Relaxed structures from a DFT study of O at the coincidence interface of Ir(111) with Ta-terminated WC-type TaN(0001)

They can include metastable forms and reference structures, such as a clean host or a free molecule. Learned potentials proposed many of the starting structures, and made any amorphous part.

A periodic cell (Ir95N39OTa52), relaxed in r2SCAN with the first 42 atoms held:
187
Lattice="10.8748 0 0 -5.4374 9.4178 0 -5.4374 3.1393 24.319" pbc="T T T"
N 0.795 2.905 20.418
N 3.692 3.577 20.423
N -1.303 5.081 20.423
N 1.629 5.771 20.401
N -6.347 6.482 20.418
N -0.437 7.926 20.418
N 2.497 8.655 20.423
N -4.267 4.31 20.462
N -3.405 7.219 20.454
N -5.475 9.406 20.454
N -2.546 10.105 20.454
N 0.405 10.814 20.462
N -7.564 11.607 20.462
Ta 5.283 3.018 21.908
Ta -2.583 3.983 21.908
Ta 0.355 4.648 21.879
Ta 3.238 5.229 21.879
Ta -4.751 5.972 21.906
Ta -1.693 6.804 21.905
Ta 1.294 7.435 21.879
Ta -6.691 8.131 21.905
Ta -3.809 8.91 21.89
Ta -0.793 9.563 21.906
Ta -8.689 10.312 21.908
Ta -5.882 11.196 21.906
Ta -3.043 11.796 21.905
Ir 1.629 5.771 24.042
Ir 0.355 3.316 24.122
Ir 3.125 3.526 24.098
Ir -1.063 5.597 24.098
Ir -6.483 5.896 24.122
Ir -5.123 8.137 24.125
Ir 0.139 8.101 24.122
Ir -8.05 8.189 24.098
Ir -2.482 8.158 24.125
Ir -3.821 10.435 24.125
Ir -3.694 5.772 24.177
Ir -6.584 10.38 24.177
Ir -1.148 10.579 24.177
Ir -2.432 3.304 24.312
Ir -5.079 3.487 24.312
Ir -9.352 10.521 24.312
Ir 3.025 1.796 2.132
Ir 5.729 1.815 2.096
Ir 0.282 1.891 2.142
Ir 8.428 1.869 2.101
Ir -1.12 4.206 2.108
Ir 1.647 4.191 2.091
Ir 4.345 4.157 2.1
Ir 7.034 4.18 2.099
Ir -2.506 6.534 2.132
Ir 0.255 6.527 2.091
Ir 5.652 6.534 2.135
Ir 2.977 6.566 2.09
Ir -1.055 8.861 2.135
Ir 1.654 8.917 2.102
Ir 4.362 8.956 2.129
Ir -3.812 8.901 2.2
Ir 4.356 1.031 4.335
Ir 7.074 1.04 4.31
Ir -1.09 1.064 4.329
Ir -2.46 3.411 4.324
Ir 0.27 3.421 4.335
Ir 2.98 3.399 4.324
Ir 5.69 3.392 4.312
Ir -3.833 5.75 4.328
Ir 4.32 5.746 4.321
Ir -1.093 5.767 4.333
Ir 1.624 5.755 4.309
Ir 0.284 8.097 4.319
Ir 2.986 8.105 4.325
Ir 1.627 1.058 4.359
Ir -5.183 8.105 4.358
Ir -2.444 8.102 4.352
Ir -1.103 2.602 6.529
Ir 4.321 2.619 6.541
Ir 7.052 2.604 6.511
Ir -2.433 4.971 6.525
Ir 5.704 4.965 6.528
Ir -3.801 7.32 6.548
Ir 2.971 9.649 6.535
Ir 0.257 9.681 6.536
Ir 1.614 2.617 6.567
Ir 0.27 4.961 6.555
Ir 2.974 4.97 6.559
Ir -1.076 7.329 6.554
Ir 1.619 7.311 6.566
Ir 4.336 7.301 6.551
Ir -5.179 9.667 6.551
Ir -2.453 9.685 6.555
Ir 8.397 1.771 8.708
Ir 5.655 1.861 8.733
Ir 4.36 4.204 8.748
Ir 7.114 4.187 8.685
Ir -2.427 6.551 8.75
Ir 4.346 8.854 8.743
Ir 0.235 1.789 8.762
Ir 2.977 1.827 8.802
Ir -1.083 4.139 8.753
Ir 1.619 4.171 8.773
Ir 0.25 6.508 8.778
Ir 2.981 6.547 8.797
Ir 5.749 6.538 8.764
Ir -3.793 8.899 8.766
Ir -1.119 8.922 8.796
Ir 1.564 8.882 8.765
Ir -2.454 3.274 10.89
Ir 5.761 3.512 10.874
Ir 1.438 10.447 10.903
Ir 3.011 3.509 10.952
Ir -3.692 5.717 11.012
Ir 4.364 5.804 11.039
Ir 0.18 8.04 11.029
Ir -6.64 10.357 11.008
Ir -3.901 10.422 11.04
Ir 0.353 3.322 11.114
Ir -1.05 5.594 11.081
Ir -5.142 8.067 11.071
Ir 2.829 8.128 11.089
Ir -2.453 8.168 11.054
Ir 1.625 5.742 11.186
O 4.106 1.759 12.819
Ta 2.282 2.457 13.247
Ta -0.628 9.425 13.151
Ta -0.489 1.762 13.296
Ta 5.458 3.104 13.294
Ta -2.552 3.991 13.289
Ta 0.334 4.674 13.338
Ta 3.265 5.218 13.319
Ta -4.727 6.03 13.289
Ta -1.704 6.797 13.28
Ta 1.365 7.424 13.317
Ta -6.672 8.16 13.291
Ta -3.776 8.966 13.285
Ta 2.175 10.35 13.3
N -3.4 7.239 14.731
N -0.422 7.958 14.736
N -5.481 9.423 14.733
N -2.114 2.203 14.762
N 0.78 2.921 14.777
N 3.698 3.615 14.786
N -4.24 4.347 14.751
N -1.299 5.096 14.79
N 1.638 5.78 14.797
N 4.544 6.495 14.778
N 2.517 8.668 14.778
N -2.632 10.102 14.784
N 0.468 10.805 14.756
Ta 2.468 2.391 16.15
Ta -0.877 9.646 16.118
Ta 5.398 3.111 16.156
Ta -2.555 3.863 16.17
Ta 0.371 4.586 16.183
Ta 3.307 5.29 16.175
Ta -4.648 6.021 16.166
Ta -1.717 6.758 16.159
Ta 1.226 7.472 16.171
Ta -6.727 8.2 16.167
Ta -3.814 8.92 16.157
Ta 2.067 10.372 16.166
Ta -5.898 11.111 16.168
N 0.796 2.88 17.598
N 3.729 3.588 17.595
N -4.232 4.325 17.601
N -1.31 5.063 17.6
N 1.634 5.779 17.598
N -6.313 6.502 17.6
N -3.392 7.226 17.598
N -0.461 7.958 17.584
N 2.478 8.683 17.6
N -5.478 9.409 17.601
N -2.545 10.12 17.588
N 0.38 10.842 17.59
N -7.571 11.586 17.605
Ta 5.392 3.106 19.034
Ta -2.563 3.851 19.04
Ta 0.371 4.575 19.022
Ta 3.3 5.284 19.021
Ta -4.655 6.012 19.034
Ta -1.723 6.745 19.027
Ta 1.219 7.467 19.019
Ta -6.729 8.195 19.031
Ta -3.807 8.914 19.033
Ta -0.87 9.631 19.02
Ta -8.817 10.368 19.038
Ta -5.897 11.101 19.034
Ta -2.969 11.804 19.025

A periodic cell (Ir96N39OTa52), relaxed in r2SCAN with the first 42 atoms held:
188
Lattice="10.8748 0 0 -5.4374 9.4178 0 -5.4374 3.1393 24.319" pbc="T T T"
N 0.795 2.905 20.418
N 3.692 3.577 20.423
N -1.303 5.081 20.423
N 1.629 5.771 20.401
N -6.347 6.482 20.418
N -0.437 7.926 20.418
N 2.497 8.655 20.423
N -4.267 4.31 20.462
N -3.405 7.219 20.454
N -5.475 9.406 20.454
N -2.546 10.105 20.454
N 0.405 10.814 20.462
N -7.564 11.607 20.462
Ta 5.283 3.018 21.908
Ta -2.583 3.983 21.908
Ta 0.355 4.648 21.879
Ta 3.238 5.229 21.879
Ta -4.751 5.972 21.906
Ta -1.693 6.804 21.905
Ta 1.294 7.435 21.879
Ta -6.691 8.131 21.905
Ta -3.809 8.91 21.89
Ta -0.793 9.563 21.906
Ta -8.689 10.312 21.908
Ta -5.882 11.196 21.906
Ta -3.043 11.796 21.905
Ir 1.629 5.771 24.042
Ir 0.355 3.316 24.122
Ir 3.125 3.526 24.098
Ir -1.063 5.597 24.098
Ir -6.483 5.896 24.122
Ir -5.123 8.137 24.125
Ir 0.139 8.101 24.122
Ir -8.05 8.189 24.098
Ir -2.482 8.158 24.125
Ir -3.821 10.435 24.125
Ir -3.694 5.772 24.177
Ir -6.584 10.38 24.177
Ir -1.148 10.579 24.177
Ir -2.432 3.304 24.312
Ir -5.079 3.487 24.312
Ir -9.352 10.521 24.312
Ir 3.034 1.767 2.125
Ir 5.743 1.78 2.09
Ir 8.439 1.837 2.097
Ir 0.291 1.865 2.136
Ir 4.36 4.124 2.095
Ir 7.047 4.146 2.091
Ir -1.111 4.177 2.101
Ir 1.658 4.165 2.086
Ir -2.498 6.501 2.122
Ir 0.263 6.496 2.085
Ir 2.99 6.535 2.088
Ir 5.665 6.5 2.132
Ir -1.046 8.826 2.126
Ir 1.666 8.884 2.096
Ir 4.373 8.925 2.131
Ir -3.801 8.872 2.194
Ir -1.072 1.018 4.332
Ir 1.644 1.011 4.342
Ir 4.373 0.978 4.313
Ir 7.093 0.989 4.31
Ir 2.997 3.347 4.313
Ir 5.713 3.338 4.306
Ir -2.437 3.364 4.309
Ir 0.283 3.376 4.32
Ir -3.812 5.698 4.322
Ir -1.077 5.711 4.316
Ir 1.641 5.704 4.304
Ir 4.342 5.69 4.315
Ir 0.299 8.044 4.311
Ir -5.165 8.058 4.348
Ir -2.428 8.054 4.339
Ir 3.003 8.056 4.322
Ir -1.081 2.542 6.539
Ir 4.355 2.546 6.51
Ir 7.091 2.541 6.502
Ir 1.627 2.559 6.542
Ir -2.406 4.906 6.527
Ir 3.003 4.893 6.54
Ir 5.741 4.893 6.517
Ir 1.64 7.23 6.543
Ir 4.363 7.233 6.533
Ir -3.778 7.255 6.53
Ir -1.061 7.255 6.542
Ir -5.163 9.607 6.542
Ir -2.438 9.617 6.53
Ir 0.289 9.597 6.518
Ir 3 9.583 6.53
Ir 0.285 4.897 6.563
Ir 5.716 1.742 8.678
Ir 8.434 1.678 8.731
Ir 2.983 1.757 8.725
Ir 4.408 4.096 8.714
Ir 7.146 4.093 8.697
Ir 3.027 6.414 8.737
Ir 5.77 6.445 8.728
Ir -2.424 6.463 8.749
Ir -3.799 8.807 8.74
Ir 1.629 8.756 8.739
Ir 4.37 8.758 8.742
Ir 0.282 1.709 8.761
Ir -1.057 4.059 8.772
Ir 1.658 4.091 8.768
Ir 0.266 6.439 8.786
Ir -1.097 8.832 8.755
Ir 5.821 3.291 10.841
Ir 4.463 5.616 10.946
Ir 2.953 7.927 10.922
Ir 1.558 10.301 10.899
Ir -1.089 10.457 10.939
Ir -2.363 3.147 10.982
Ir -3.69 5.593 11.035
Ir -2.455 8.044 11.017
Ir -6.555 10.247 11.014
Ir -3.809 10.363 11.038
Ir 0.377 3.242 11.112
Ir 3.106 3.392 11.071
Ir -1.062 5.5 11.128
Ir 1.594 5.603 11.059
Ir -5.126 7.946 11.106
Ir 0.152 7.961 11.076
O 3.008 7.169 12.929
Ta -0.526 1.938 13.297
Ta 2.349 2.398 13.302
Ta 5.277 3.104 13.273
Ta -2.617 4.075 13.31
Ta 0.339 4.709 13.325
Ta 3.246 5.171 13.267
Ta -4.774 6.089 13.29
Ta -1.717 6.849 13.292
Ta 1.123 7.544 13.338
Ta -6.585 8.591 13.262
Ta -3.761 8.977 13.295
Ta -0.853 9.657 13.302
Ta 2.112 10.536 13.314
N -4.282 4.394 14.745
N -3.409 7.283 14.748
N -2.14 2.302 14.785
N 0.774 2.963 14.788
N 3.666 3.633 14.765
N -1.324 5.143 14.788
N 1.6 5.814 14.805
N 4.581 6.519 14.807
N -0.456 7.993 14.786
N 2.456 8.834 14.799
N -5.469 9.511 14.775
N -2.561 10.168 14.77
N 0.365 10.899 14.754
Ta -6.745 8.249 16.148
Ta 2.454 2.434 16.174
Ta 5.372 3.161 16.163
Ta -2.577 3.914 16.179
Ta 0.361 4.629 16.182
Ta 3.29 5.343 16.157
Ta -4.668 6.062 16.166
Ta -1.735 6.795 16.176
Ta 1.215 7.527 16.176
Ta -3.814 8.966 16.171
Ta -0.884 9.684 16.176
Ta 2.041 10.437 16.179
Ta -5.905 11.165 16.181
N 0.788 2.915 17.606
N 3.714 3.625 17.597
N -4.249 4.356 17.607
N -1.318 5.094 17.608
N 1.626 5.815 17.595
N -6.33 6.536 17.591
N -3.405 7.259 17.605
N -0.468 7.984 17.603
N 2.469 8.719 17.597
N -5.485 9.44 17.602
N -2.555 10.149 17.607
N 0.369 10.879 17.607
N -7.58 11.62 17.614
Ta 5.385 3.125 19.039
Ta -2.569 3.869 19.044
Ta 0.367 4.591 19.024
Ta 3.294 5.303 19.016
Ta -4.663 6.029 19.035
Ta -1.728 6.76 19.035
Ta 1.216 7.483 19.021
Ta -6.734 8.213 19.025
Ta -3.813 8.93 19.038
Ta -0.875 9.647 19.038
Ta -8.82 10.386 19.044
Ta -5.902 11.117 19.039
Ta -2.974 11.822 19.033

A slab (Ir96N39OTa52, net moment 0.5 μB), relaxed in r2SCAN with the first 42 atoms held:
188
Lattice="10.8748 0 0 -5.4374 9.4178 0 0 0 34.94" pbc="T T F"
N 0.794 2.904 13.614
N 3.691 3.576 13.62
N -1.304 5.081 13.62
N 1.628 5.771 13.597
N 4.528 6.481 13.614
N -0.437 7.926 13.614
N 2.497 8.654 13.62
N 2.89 0.687 13.651
N 5.841 1.395 13.658
N 8.748 2.189 13.658
N 6.608 4.309 13.658
N -3.405 7.219 13.651
N 5.399 9.405 13.651
Ta 4.644 0.145 15.103
Ta 7.623 0.894 15.105
Ta -0.446 1.777 15.103
Ta 2.394 2.377 15.102
Ta 5.282 3.017 15.105
Ta 8.292 3.983 15.105
Ta 0.354 4.648 15.075
Ta 3.237 5.228 15.075
Ta 6.123 5.971 15.103
Ta -1.693 6.804 15.102
Ta 1.293 7.435 15.075
Ta 4.184 8.131 15.102
Ta -3.809 8.91 15.086
Ir 1.628 5.771 17.238
Ir 1.616 1.017 17.322
Ir 0.355 3.316 17.318
Ir 3.124 3.526 17.295
Ir -1.064 5.597 17.295
Ir 4.391 5.895 17.318
Ir 0.139 8.101 17.318
Ir 5.751 8.137 17.322
Ir -2.483 8.158 17.322
Ir 2.824 8.189 17.295
Ir 9.727 0.962 17.374
Ir 4.289 1.16 17.374
Ir 7.18 5.771 17.374
Ir 6.96 1.103 17.509
Ir 8.442 3.304 17.509
Ir 5.795 3.487 17.509
O 5.394 9.393 5.362
Ta 4.551 0.216 6.508
Ta 7.448 0.949 6.516
Ta -0.46 1.651 6.484
Ta 2.491 2.416 6.514
Ta 5.393 3.113 6.509
Ta 8.323 3.834 6.508
Ta 0.378 4.563 6.5
Ta 3.304 5.292 6.502
Ta 6.241 5.976 6.516
Ta -1.722 6.731 6.503
Ta 1.206 7.467 6.5
Ta 4.149 8.196 6.482
Ta -3.823 8.913 6.485
N 2.888 0.69 7.968
N 5.817 1.422 7.972
N 8.743 2.157 7.969
N 0.785 2.877 7.963
N 3.717 3.591 7.968
N 6.645 4.327 7.972
N -1.302 5.05 7.966
N 1.625 5.769 7.961
N 4.548 6.495 7.965
N -3.385 7.222 7.967
N -0.462 7.942 7.966
N 2.465 8.662 7.964
N 5.394 9.394 7.977
Ta 4.559 0.213 9.361
Ta 7.491 0.942 9.361
Ta -0.464 1.672 9.36
Ta 2.462 2.384 9.357
Ta 5.393 3.112 9.363
Ta 8.319 3.842 9.362
Ta 0.37 4.564 9.351
Ta 3.299 5.285 9.351
Ta 6.225 6.016 9.36
Ta -1.719 6.738 9.357
Ta 1.212 7.46 9.351
Ta 4.136 8.184 9.357
Ta -3.805 8.908 9.362
N 2.885 0.695 10.799
N 5.816 1.421 10.799
N 8.74 2.154 10.8
N 0.791 2.872 10.789
N 3.72 3.589 10.789
N 6.642 4.32 10.799
N -1.307 5.049 10.79
N 1.628 5.77 10.778
N 4.554 6.496 10.789
N -3.395 7.22 10.799
N -0.463 7.943 10.789
N 2.471 8.672 10.79
N 5.394 9.397 10.797
Ta 4.566 0.209 12.232
Ta 7.494 0.944 12.236
Ta -0.461 1.677 12.231
Ta 2.466 2.384 12.226
Ta 5.391 3.104 12.237
Ta 8.312 3.846 12.236
Ta 0.37 4.569 12.212
Ta 3.297 5.282 12.213
Ta 6.218 6.008 12.232
Ta -1.724 6.738 12.226
Ta 1.217 7.46 12.212
Ta 4.142 8.189 12.226
Ta -3.81 8.91 12.234
Ir 0.256 0.257 19.609
Ir 2.977 0.299 19.609
Ir 8.369 0.262 19.647
Ir 1.657 2.651 19.619
Ir 4.362 2.688 19.647
Ir -2.409 4.945 19.648
Ir 0.295 4.965 19.613
Ir 2.992 5.02 19.614
Ir -3.785 7.34 19.609
Ir -1.087 7.307 19.62
Ir 1.597 7.329 19.614
Ir 4.316 7.356 19.619
Ir 5.65 0.263 19.651
Ir -1.049 2.59 19.651
Ir 7.066 2.631 19.712
Ir 5.721 5.042 19.651
Ir 0.289 1.833 21.839
Ir 2.995 1.85 21.842
Ir -1.069 4.182 21.845
Ir 1.645 4.199 21.836
Ir 4.355 4.228 21.846
Ir -2.447 6.549 21.842
Ir 0.261 6.543 21.836
Ir 2.983 6.569 21.836
Ir 5.71 6.578 21.839
Ir -3.808 8.91 21.831
Ir -1.111 8.9 21.84
Ir 1.603 8.902 21.846
Ir 4.342 8.912 21.843
Ir 5.696 1.848 21.861
Ir 8.432 1.835 21.861
Ir 7.074 4.211 21.861
Ir 1.631 1.061 24.075
Ir 4.345 1.056 24.072
Ir 7.065 1.058 24.069
Ir 9.792 1.062 24.072
Ir 0.275 3.416 24.067
Ir 2.99 3.416 24.066
Ir 5.705 3.42 24.069
Ir 8.43 3.416 24.068
Ir -1.09 5.769 24.066
Ir 1.629 5.771 24.057
Ir 4.345 5.776 24.068
Ir 7.063 5.776 24.071
Ir -2.451 8.124 24.076
Ir 0.267 8.121 24.067
Ir 2.987 8.127 24.066
Ir 5.707 8.128 24.075
Ir 0.272 0.277 26.282
Ir 2.989 0.275 26.281
Ir 5.707 0.275 26.278
Ir 8.427 0.277 26.277
Ir -1.087 2.632 26.278
Ir 1.633 2.632 26.279
Ir 4.348 2.631 26.276
Ir 7.067 2.632 26.276
Ir -2.449 4.987 26.276
Ir 0.272 4.985 26.276
Ir 2.989 4.988 26.276
Ir 5.706 4.988 26.278
Ir -3.809 7.341 26.281
Ir -1.09 7.338 26.279
Ir 1.628 7.339 26.276
Ir 4.346 7.343 26.279
Ir 5.708 1.846 28.448
Ir 8.427 1.847 28.448
Ir -1.088 4.2 28.448
Ir 1.633 4.201 28.448
Ir 4.35 4.202 28.448
Ir 7.068 4.202 28.448
Ir 0.27 6.554 28.448
Ir 2.989 6.557 28.448
Ir 1.629 8.911 28.448
Ir 0.272 1.848 28.451
Ir 2.992 1.845 28.452
Ir -2.45 6.554 28.451
Ir 5.707 6.556 28.451
Ir -3.808 8.91 28.453
Ir -1.088 8.908 28.451
Ir 4.349 8.913 28.452

A slab (Ir96N39OTa52), relaxed in r2SCAN with the first 42 atoms held:
188
Lattice="10.8748 0 0 -5.4374 9.4178 0 0 0 34.94" pbc="T T F"
N 0.794 2.904 13.614
N 3.691 3.576 13.62
N -1.304 5.081 13.62
N 1.628 5.771 13.597
N 4.528 6.481 13.614
N -0.437 7.926 13.614
N 2.497 8.654 13.62
N 2.89 0.687 13.651
N 5.841 1.395 13.658
N 8.748 2.189 13.658
N 6.608 4.309 13.658
N -3.405 7.219 13.651
N 5.399 9.405 13.651
Ta 4.644 0.145 15.103
Ta 7.623 0.894 15.105
Ta -0.446 1.777 15.103
Ta 2.394 2.377 15.102
Ta 5.282 3.017 15.105
Ta 8.292 3.983 15.105
Ta 0.354 4.648 15.075
Ta 3.237 5.228 15.075
Ta 6.123 5.971 15.103
Ta -1.693 6.804 15.102
Ta 1.293 7.435 15.075
Ta 4.184 8.131 15.102
Ta -3.809 8.91 15.086
Ir 1.628 5.771 17.238
Ir 1.616 1.017 17.322
Ir 0.355 3.316 17.318
Ir 3.124 3.526 17.295
Ir -1.064 5.597 17.295
Ir 4.391 5.895 17.318
Ir 0.139 8.101 17.318
Ir 5.751 8.137 17.322
Ir -2.483 8.158 17.322
Ir 2.824 8.189 17.295
Ir 9.727 0.962 17.374
Ir 4.289 1.16 17.374
Ir 7.18 5.771 17.374
Ir 6.96 1.103 17.509
Ir 8.442 3.304 17.509
Ir 5.795 3.487 17.509
N 2.022 4.176 5.711
O 0.044 6.219 5.729
Ta 0.188 4.327 6.401
Ta 3.528 5.205 6.437
Ta 4.551 0.268 6.527
Ta 7.449 0.94 6.532
Ta -0.544 1.568 6.505
Ta 2.486 2.317 6.466
Ta 5.459 3.114 6.523
Ta 8.287 3.752 6.516
Ta 6.261 5.995 6.514
Ta -1.824 6.774 6.473
Ta 1.168 7.688 6.466
Ta 4.127 8.16 6.525
Ta -3.82 8.914 6.508
N 2.873 0.702 7.97
N 5.812 1.428 7.997
N 8.726 2.124 7.991
N 0.749 2.851 7.956
N 3.769 3.619 7.971
N 6.655 4.311 7.99
N -1.319 5.013 7.971
N 4.587 6.499 7.984
N -3.382 7.22 7.968
N -0.454 7.996 7.976
N 2.452 8.676 7.984
N 5.383 9.369 7.981
Ta 2.456 2.408 9.341
Ta 0.358 4.551 9.321
Ta 3.323 5.287 9.34
Ta -1.701 6.732 9.342
Ta 1.203 7.481 9.345
Ta 4.548 0.227 9.372
Ta 7.484 0.94 9.383
Ta -0.466 1.652 9.364
Ta 5.397 3.112 9.375
Ta 8.318 3.834 9.369
Ta 6.239 6.013 9.369
Ta 4.129 8.17 9.367
Ta -3.81 8.909 9.367
N 2.88 0.7 10.799
N 5.812 1.421 10.811
N 8.74 2.151 10.808
N 0.789 2.87 10.778
N 3.721 3.59 10.785
N 6.645 4.32 10.808
N -1.307 5.048 10.782
N 1.625 5.771 10.768
N 4.565 6.495 10.794
N -3.391 7.22 10.798
N -0.467 7.948 10.785
N 2.472 8.676 10.801
N 5.395 9.392 10.802
Ta 4.563 0.209 12.236
Ta 7.495 0.944 12.244
Ta -0.46 1.676 12.233
Ta 2.465 2.385 12.223
Ta 5.389 3.104 12.242
Ta 8.313 3.847 12.239
Ta 0.374 4.572 12.199
Ta 3.292 5.284 12.204
Ta 6.22 6.008 12.235
Ta -1.724 6.738 12.224
Ta 1.217 7.455 12.206
Ta 4.144 8.189 12.232
Ta -3.809 8.91 12.236
Ir 0.256 0.257 19.609
Ir 2.977 0.299 19.609
Ir 8.369 0.262 19.647
Ir 1.657 2.651 19.619
Ir 4.362 2.689 19.647
Ir -2.409 4.945 19.648
Ir 0.296 4.965 19.613
Ir 2.992 5.02 19.614
Ir -3.784 7.34 19.609
Ir -1.087 7.307 19.62
Ir 1.597 7.329 19.614
Ir 4.317 7.356 19.619
Ir 5.65 0.264 19.651
Ir -1.049 2.591 19.651
Ir 7.066 2.631 19.712
Ir 5.722 5.043 19.651
Ir 0.289 1.833 21.84
Ir 2.995 1.851 21.842
Ir -1.069 4.182 21.846
Ir 1.645 4.2 21.836
Ir 4.355 4.228 21.846
Ir -2.447 6.549 21.842
Ir 0.261 6.543 21.836
Ir 2.983 6.57 21.836
Ir 5.71 6.579 21.839
Ir -3.808 8.91 21.831
Ir -1.111 8.901 21.84
Ir 1.603 8.902 21.846
Ir 4.342 8.913 21.843
Ir 5.696 1.848 21.861
Ir 8.432 1.835 21.861
Ir 7.075 4.212 21.861
Ir 1.632 1.061 24.075
Ir 4.345 1.056 24.072
Ir 7.065 1.058 24.069
Ir 9.792 1.062 24.072
Ir 0.276 3.416 24.067
Ir 2.99 3.416 24.066
Ir 5.705 3.42 24.069
Ir 8.431 3.416 24.068
Ir -1.09 5.769 24.066
Ir 1.629 5.771 24.057
Ir 4.345 5.776 24.068
Ir 7.063 5.776 24.071
Ir -2.451 8.124 24.076
Ir 0.267 8.121 24.067
Ir 2.988 8.127 24.066
Ir 5.708 8.128 24.075
Ir 0.273 0.278 26.282
Ir 2.989 0.275 26.281
Ir 5.707 0.275 26.278
Ir 8.428 0.277 26.277
Ir -1.086 2.632 26.278
Ir 1.633 2.632 26.279
Ir 4.348 2.631 26.276
Ir 7.067 2.632 26.276
Ir -2.449 4.987 26.276
Ir 0.272 4.985 26.276
Ir 2.989 4.988 26.276
Ir 5.706 4.988 26.278
Ir -3.809 7.342 26.282
Ir -1.09 7.338 26.279
Ir 1.629 7.339 26.276
Ir 4.347 7.343 26.279
Ir 5.708 1.846 28.448
Ir 8.428 1.847 28.448
Ir -1.088 4.2 28.448
Ir 1.633 4.201 28.448
Ir 4.351 4.202 28.448
Ir 7.068 4.202 28.448
Ir 0.27 6.554 28.448
Ir 2.989 6.558 28.448
Ir 1.629 8.911 28.448
Ir 0.273 1.848 28.451
Ir 2.992 1.845 28.452
Ir -2.45 6.555 28.451
Ir 5.707 6.556 28.451
Ir -3.807 8.91 28.453
Ir -1.088 8.909 28.451
Ir 4.349 8.913 28.452
